Relaxed structures: P-3m1 Er2O2Se(01-11) on Fm-3m RbI(100)

4 cells of Er2O2Se(01-11) on 4 of RbI(100), with [2-1-10] along [001]; the film is strained by −2.0% and −2.9% in the plane and +2.1% along its normal. The learned potential PET-MAD placed the film on the substrate, for up to three pairs of terminations. DFT then relaxed up to 6 Å on each side of the interface, with the rest of the substrate held and the rest of the film rigid, and the same atoms of each slab alone.

The interface (56 Er, 20 I, 56 O, 20 Rb and 28 Se atoms), relaxed in r2SCAN+rVV10:
180
Lattice="5.1726 5.1726 0 -10.3452 10.3452 0 0 0 50.4" pbc="T T F"
Rb 0.001 0.005 6.601
I -2.587 2.59 6.577
I 2.586 2.59 6.577
Rb -5.171 5.177 6.601
Rb 0.001 5.177 6.601
I -7.759 7.763 6.577
I -2.587 7.763 6.577
Rb -5.171 10.35 6.601
Rb -2.576 2.596 10.24
Rb 2.597 2.596 10.24
I -0.005 5.175 10.247
I 5.168 5.175 10.247
Rb -7.748 7.769 10.24
Rb -2.576 7.769 10.24
I -5.178 10.347 10.247
I -0.005 10.347 10.247
Rb 0 0 13.904
I -2.586 2.586 13.904
I 2.586 2.586 13.904
Rb -5.173 5.173 13.904
Rb 0 5.173 13.904
I -7.759 7.759 13.904
I -2.586 7.759 13.904
Rb -5.173 10.345 13.904
Rb -2.548 2.618 17.611
I 0.053 5.188 17.582
Rb -2.62 7.686 17.56
I -5.181 10.295 17.594
I -0.052 10.288 17.574
I -10.279 10.404 17.571
Rb -2.614 12.9 17.617
Rb -7.678 12.972 17.55
Rb 0.116 0.125 21.225
Rb 0.142 5.215 21.238
I -2.712 7.519 21.18
Rb -0.107 10.246 21.223
I -7.494 13.083 21.155
I -2.494 2.704 21.3
Rb -5.206 10.221 21.262
I -2.684 12.848 21.317
O -3.442 4.815 24.07
O -0.72 7.369 24.1
O -7.235 11.189 24.104
O -4.696 13.92 24.064
Se 0.756 3.232 24.535
Se -3.103 9.714 24.537
Se 3.376 5.787 24.629
Er -2.763 6.796 24.632
Se -5.661 7.1 24.621
Er -6.669 13.234 24.641
Er -0.194 9.355 24.8
Er -9.226 10.669 24.797
Er -2.055 3.448 24.995
Er -3.323 12.529 24.979
Er 0.576 6.026 25.148
Er -5.895 9.896 25.158
O -1.424 5.395 25.8
O -5.263 11.9 25.801
O 1.2 8.008 25.873
O -7.883 9.269 25.869
O -3.138 7.169 26.875
O -0.565 9.738 26.941
O -9.607 11.041 26.939
O -7.039 13.611 26.876
Er 1.338 2.674 27.684
Er 3.911 5.254 27.655
Er -5.126 6.561 27.656
Er -2.547 9.135 27.682
Se -1.485 2.911 27.828
Se -2.782 11.958 27.825
Se 1.086 5.499 27.871
Er -1.763 5.763 27.942
Se -5.371 9.388 27.874
Er -5.628 12.241 27.944
Er 0.848 8.352 28.001
Er -8.219 9.63 27.999
O -3.733 5.178 28.714
O -1.153 7.744 28.719
O -7.607 11.634 28.719
O -5.042 14.215 28.713
O 1.015 2.973 29.913
O 3.602 5.56 29.913
O -5.45 6.853 29.913
O -2.864 9.439 29.913
Er -0.976 2.363 30.7
Er 1.61 4.949 30.7
Er -4.856 8.829 30.7
Er -2.27 11.415 30.7
Se -1.202 5.211 30.81
Se 1.384 7.797 30.81
Se -7.668 9.09 30.81
Se -5.081 11.677 30.81
Er -4.014 5.472 30.919
Er -1.428 8.058 30.919
Er -7.894 11.937 30.919
Er -5.307 14.524 30.919
O 0.46 0.984 31.706
O 3.047 3.57 31.706
O -3.419 7.449 31.706
O -0.833 10.036 31.706
O -1.266 2.669 32.909
O 1.32 5.255 32.909
O -5.146 9.134 32.909
O -2.559 11.721 32.909
Er -0.672 4.645 33.695
Er 1.914 7.231 33.695
Er -7.138 8.524 33.695
Er -4.551 11.11 33.695
Se -3.484 4.906 33.805
Se -0.897 7.493 33.805
Se -7.363 11.372 33.805
Se -4.777 13.958 33.805
Er 0.17 1.288 33.914
Er 2.756 3.874 33.914
Er -3.709 7.753 33.914
Er -1.123 10.34 33.914
O 0.765 3.265 34.701
O 3.351 5.852 34.701
O -5.701 7.145 34.701
O -3.115 9.731 34.701
O -0.962 4.95 35.904
O 1.625 7.537 35.904
O -7.427 8.83 35.904
O -4.841 11.416 35.904
Er -2.954 4.34 36.691
Er -0.367 6.926 36.691
Er -6.833 10.806 36.691
Er -4.247 13.392 36.691
Se 0.7 0.722 36.801
Se 3.287 3.309 36.801
Se -3.179 7.188 36.801
Se -0.593 9.774 36.801
Er 0.475 3.569 36.91
Er 3.061 6.156 36.91
Er -5.991 7.449 36.91
Er -3.405 10.035 36.91
O -1.517 2.961 37.697
O 1.069 5.547 37.697
O -5.396 9.427 37.697
O -2.81 12.013 37.697
O -3.23 4.646 38.934
O -0.644 7.232 38.934
O -7.11 11.111 38.934
O -4.524 13.698 38.934
Er -2.642 6.645 39.698
Er -0.056 9.231 39.698
Er -9.108 10.524 39.698
Er -6.522 13.111 39.698
Se 0.984 3.024 39.817
Se 3.57 5.61 39.817
Se -5.482 6.903 39.817
Se -2.896 9.49 39.817
Er -1.835 3.257 39.999
Er 0.752 5.843 39.999
Er -5.714 9.723 39.999
Er -3.128 12.309 39.999
O -1.237 5.244 40.805
O 1.35 7.83 40.805
O -7.702 9.123 40.805
O -5.116 11.709 40.805
O -2.985 6.994 41.865
O -0.399 9.58 41.865
O -9.451 10.873 41.865
O -6.865 13.459 41.865
Er 1.502 2.503 42.647
Er 4.089 5.089 42.647
Er -4.963 6.382 42.647
Er -2.377 8.968 42.647
Er -1.613 5.618 43.029
Er 0.973 8.204 43.029
Er -8.079 9.497 43.029
Er -5.492 12.083 43.029
Se -1.292 2.712 43.192
Se 1.294 5.299 43.192
Se -5.171 9.178 43.192
Se -2.585 11.764 43.192
O -3.625 5.041 43.689
O -1.038 7.628 43.689
O -7.504 11.507 43.689
O -4.918 14.093 43.689

The strained slab of P-3m1 Er2O2Se(01-11) alone (56 Er, 56 O and 28 Se atoms), relaxed in r2SCAN+rVV10:
140
Lattice="5.1726 5.1726 0 -10.3452 10.3452 0 0 0 33.6" pbc="T T F"
O -3.365 4.792 7.078
O -0.779 7.378 7.078
O -7.244 11.257 7.078
O -4.658 13.844 7.078
Se 0.782 3.231 7.549
Se 3.369 5.817 7.548
Se -5.683 7.11 7.549
Se -3.097 9.696 7.548
Er -2.767 6.78 7.708
Er -0.181 9.367 7.708
Er -9.233 10.66 7.708
Er -6.647 13.246 7.708
Er -2.022 3.448 8.078
Er 0.565 6.034 8.078
Er -5.901 9.914 8.078
Er -3.315 12.5 8.078
O -1.402 5.415 8.838
O 1.185 8.001 8.838
O -7.868 9.294 8.838
O -5.281 11.88 8.838
O -3.148 7.162 9.892
O -0.562 9.748 9.892
O -9.614 11.041 9.892
O -7.027 13.628 9.892
Er 1.333 2.678 10.656
Er 3.92 5.265 10.656
Er -5.133 6.558 10.656
Er -2.546 9.144 10.656
Se -1.492 2.918 10.846
Se 1.095 5.504 10.846
Se -5.371 9.383 10.846
Se -2.785 11.97 10.846
Er -1.753 5.771 10.967
Er 0.833 8.357 10.967
Er -8.219 9.65 10.967
Er -5.632 12.236 10.967
O -3.741 5.175 11.709
O -1.155 7.761 11.709
O -7.621 11.641 11.709
O -5.035 14.227 11.709
O 1.012 2.979 12.91
O 3.599 5.566 12.91
O -5.453 6.859 12.91
O -2.867 9.445 12.91
Er -0.979 2.369 13.697
Er 1.607 4.955 13.697
Er -4.859 8.835 13.697
Er -2.273 11.421 13.697
Se -1.205 5.217 13.807
Se 1.381 7.803 13.807
Se -7.671 9.097 13.807
Se -5.084 11.683 13.807
Er -4.017 5.478 13.916
Er -1.431 8.064 13.916
Er -7.896 11.944 13.916
Er -5.31 14.53 13.916
O 0.457 0.99 14.703
O 3.044 3.576 14.703
O -3.422 7.455 14.703
O -0.836 10.042 14.703
O -1.269 2.675 15.906
O 1.317 5.261 15.906
O -5.149 9.141 15.906
O -2.562 11.727 15.906
Er -0.675 4.651 16.692
Er 1.911 7.237 16.692
Er -7.141 8.53 16.692
Er -4.554 11.117 16.692
Se -3.487 4.912 16.802
Se -0.9 7.499 16.802
Se -7.366 11.378 16.802
Se -4.78 13.964 16.802
Er 0.167 1.294 16.911
Er 2.753 3.88 16.911
Er -3.712 7.76 16.911
Er -1.126 10.346 16.911
O 0.762 3.271 17.698
O 3.348 5.858 17.698
O -5.704 7.151 17.698
O -3.118 9.737 17.698
O -0.965 4.957 18.901
O 1.622 7.543 18.901
O -7.43 8.836 18.901
O -4.844 11.422 18.901
Er -2.957 4.346 19.688
Er -0.37 6.933 19.688
Er -6.836 10.812 19.688
Er -4.25 13.398 19.688
Se 0.697 0.729 19.798
Se 3.284 3.315 19.798
Se -3.182 7.194 19.798
Se -0.596 9.78 19.798
Er 0.471 3.576 19.907
Er 3.058 6.162 19.907
Er -5.994 7.455 19.907
Er -3.408 10.041 19.907
O -1.52 2.967 20.694
O 1.066 5.553 20.694
O -5.399 9.433 20.694
O -2.813 12.019 20.694
O -3.233 4.652 21.931
O -0.647 7.238 21.931
O -7.113 11.117 21.931
O -4.527 13.704 21.931
Er -2.645 6.651 22.695
Er -0.059 9.237 22.695
Er -9.111 10.53 22.695
Er -6.525 13.117 22.695
Se 0.981 3.03 22.814
Se 3.567 5.616 22.814
Se -5.485 6.909 22.814
Se -2.899 9.496 22.814
Er -1.838 3.263 22.995
Er 0.749 5.85 22.995
Er -5.717 9.729 22.995
Er -3.131 12.316 22.995
O -1.24 5.25 23.802
O 1.347 7.836 23.802
O -7.705 9.129 23.802
O -5.119 11.716 23.802
O -2.988 7 24.862
O -0.402 9.586 24.862
O -9.454 10.879 24.862
O -6.868 13.466 24.862
Er 1.499 2.509 25.644
Er 4.086 5.095 25.644
Er -4.966 6.388 25.644
Er -2.38 8.975 25.644
Er -1.616 5.624 26.026
Er 0.97 8.21 26.026
Er -8.082 9.503 26.026
Er -5.496 12.09 26.026
Se -1.295 2.719 26.188
Se 1.291 5.305 26.188
Se -5.174 9.184 26.188
Se -2.588 11.771 26.188
O -3.628 5.048 26.686
O -1.041 7.634 26.686
O -7.507 11.513 26.686
O -4.921 14.1 26.686
